Relaxed crystal structures

BiGaO3 (R3c), relaxed in r2SCAN:
{"group": "R3c", "cell": {"a": 5.528, "c": 13.745}, "sites": [["Bi", "6a", 0, 0, 0], ["Ga", "6a", 0, 0, 0.2228], ["O", "18b", 0.4507, 0.0175, 0.9545]]}

BiGaO3 (R3c), relaxed in PBEsol:
{"group": "R3c", "cell": {"a": 5.521, "c": 13.677}, "sites": [["Bi", "6a", 0, 0, 0], ["Ga", "6a", 0, 0, 0.2253], ["O", "18b", 0.444, 0.0177, 0.958]]}

BiGaO3 (Cm), relaxed in r2SCAN:
{"group": "Cm", "cell": {"a": 5.256, "b": 5.232, "c": 4.744, "beta": 92.82}, "sites": [["Bi", "2a", 0, 0, 0], ["Ga", "2a", 0.4519, 0, 0.5629], ["O", "2a", 0.4248, 0, 0.1779], ["O", "4b", 0.1993, 0.2469, 0.6998]]}

BiGaO3 (Pm), relaxed in r2SCAN:
{"group": "Pm", "cell": {"a": 3.769, "b": 3.645, "c": 4.75, "beta": 93.19}, "sites": [["Bi", "1a", 0, 0, 0], ["Ga", "1b", 0.436, 0.5, 0.5631], ["O", "1a", 0.4298, 0, 0.7065], ["O", "1b", 0.3909, 0.5, 0.1787], ["O", "1b", 0.9361, 0.5, 0.6946]]}

BiGaO3 (Pc), relaxed in r2SCAN:
{"group": "Pa", "cell": {"a": 5.261, "b": 5.244, "c": 4.734, "beta": 92.71}, "sites": [["Bi", "2a", 0, 0.2637, 0], ["Ga", "2a", 0.4517, 0.2466, 0.5601], ["O", "2a", 0.4244, 0.2833, 0.1755], ["O", "2a", 0.2063, 0.5118, 0.706], ["O", "2a", 0.1858, 0.0204, 0.6824]]}

GaO(OH) (R3m), relaxed in r2SCAN:
{"group": "R3m", "cell": {"a": 2.986, "c": 13.676}, "sites": [["Ga", "3a", 0, 0, 0], ["O", "3a", 0, 0, 0.4132], ["O", "3a", 0, 0, 0.6009], ["H", "3a", 0, 0, 0.4877]]}

BiGaO3 (Cmc21), relaxed in r2SCAN:
{"group": "Cmc2_1", "cell": {"a": 5.226, "b": 5.246, "c": 9.493}, "sites": [["Bi", "4a", 0, 0.049, 0], ["Ga", "4a", 0, 0.4812, 0.2814], ["O", "4a", 0, 0.4701, 0.0893], ["O", "8b", 0.2474, 0.2643, 0.8505]]}

KGaO2 (Pna21), relaxed in r2SCAN:
{"group": "Pna2_1", "cell": {"a": 5.528, "b": 8.069, "c": 5.487}, "sites": [["K", "4a", 0.4865, 0.1233, 0.48], ["Ga", "4a", 0.0389, 0.1249, 0.0004], ["O", "4a", 0.0165, 0.0664, 0.3263], ["O", "4a", 0.3544, 0.1902, 0.9392]]}

BiGaO3 (Pmc21), relaxed in r2SCAN:
{"group": "Pmc2_1", "cell": {"a": 3.641, "b": 5.854, "c": 6.032}, "sites": [["Bi", "2a", 0, 0.3265, 0.51], ["Ga", "2b", 0.5, 0.1916, -0.0573], ["O", "2b", 0.5, 0.9377, 0.1247], ["O", "2b", 0.5, 0.4619, 0.1275], ["O", "2a", 0, 0.2706, 0.8698]]}

ScGaO3 (Pna21), relaxed in PBEsol:
{"group": "Pna2_1", "cell": {"a": 5.203, "b": 8.919, "c": 9.69}, "sites": [["Sc", "4a", 0.1864, 0.0485, 0.003], ["Ga", "4a", 0.1657, 0.3471, 0.2173], ["Sc", "4a", 0.2039, 0.6568, 0.0201], ["Ga", "4a", 0.21, 0.3538, 0.7879], ["O", "4a", -0.0073, 0.1797, 0.1491], ["O", "4a", 0.0147, 0.4908, 0.6467], ["O", "4a", 0.0433, 0.8406, 0.1307], ["O", "4a", 0.1419, -0.0024, 0.4025], ["O", "4a", 0.1217, 0.6805, 0.3689], ["O", "4a", 0.1434, 0.3449, 0.4073]]}

Ga2O3 (Pna21), relaxed in PBEsol:
{"group": "Pna2_1", "cell": {"a": 5.062, "b": 8.686, "c": 9.293}, "sites": [["Ga", "4a", 0.1779, 0.0313, 0], ["Ga", "4a", 0.1783, 0.3483, 0.2019], ["Ga", "4a", 0.1869, 0.6619, 0.0131], ["Ga", "4a", 0.191, 0.3492, 0.7912], ["O", "4a", 0.0209, 0.1671, 0.1425], ["O", "4a", 0.0229, 0.4878, 0.6372], ["O", "4a", 0.0277, 0.825, 0.1307], ["O", "4a", 0.1515, 0.0022, 0.4075], ["O", "4a", 0.1517, 0.6709, 0.3752], ["O", "4a", 0.1542, 0.3412, 0.402]]}

BiGaO3 (Amm2), relaxed in r2SCAN:
{"group": "Amm2", "cell": {"a": 3.491, "b": 5.954, "c": 6.618}, "sites": [["Bi", "2a", 0, 0, 0], ["Ga", "2b", 0.5, 0, 0.4386], ["O", "2a", 0, 0, 0.3265], ["O", "4e", 0.5, 0.2386, 0.0871]]}

GaNbO4 (I41md), relaxed in PBEsol:
{"group": "I4_1md", "cell": {"a": 6.569, "c": 6.04}, "sites": [["Nb", "4a", 0, 0, 0.025], ["Ga", "4a", 0, 0, 0.5155], ["O", "8b", 0, 0.3045, 0.0125], ["O", "8b", 0, 0.2985, 0.5049]]}

GaVO4 (Pc), relaxed in r2SCAN:
{"group": "Pn", "cell": {"a": 5.451, "b": 5.522, "c": 7.55, "beta": 90.06}, "sites": [["Ga", "2a", 0, 0.7974, 0.125], ["V", "2a", 0.5003, 0.703, 0.8749], ["O", "2a", 0.3167, 0.7685, 0.0506], ["O", "2a", 0.7988, 0.7328, 0.9379], ["O", "2a", 0.942, 0.1034, 0.2042], ["O", "2a", 0.444, 0.4145, 0.8053]]}
